Relaxed point defects in Ti6ON5 (C2/m)

Each is one defect in a periodic cell, named by the atoms that it adds and removes. Nearby atoms may have rearranged, and its site needn't be the most stable one. Unless it was free, the lattice is the bulk crystal's, which may come from another functional.

One interstitial He atom (HeN5OTi6), relaxed in r2SCAN with the lattice free:
13
Lattice="3.6556 0 5.0611 -2.6769 4.5742 -0.0489 -8.0308 4.5742 -0.1468" pbc="T T T"
O -7.65 4.574 0.042
Ti -7.099 6.191 1.094
Ti -1.745 2.958 1.191
Ti -4.603 4.575 1.39
N -3.611 3.109 2.417
N -3.611 6.04 2.417
N -0.929 4.575 2.469
Ti -5.461 6.323 3.536
Ti -0.107 2.826 3.634
Ti -2.612 4.575 3.61
He -0.349 4.575 4.48
N -4.423 7.574 4.902
N 0.931 1.575 5
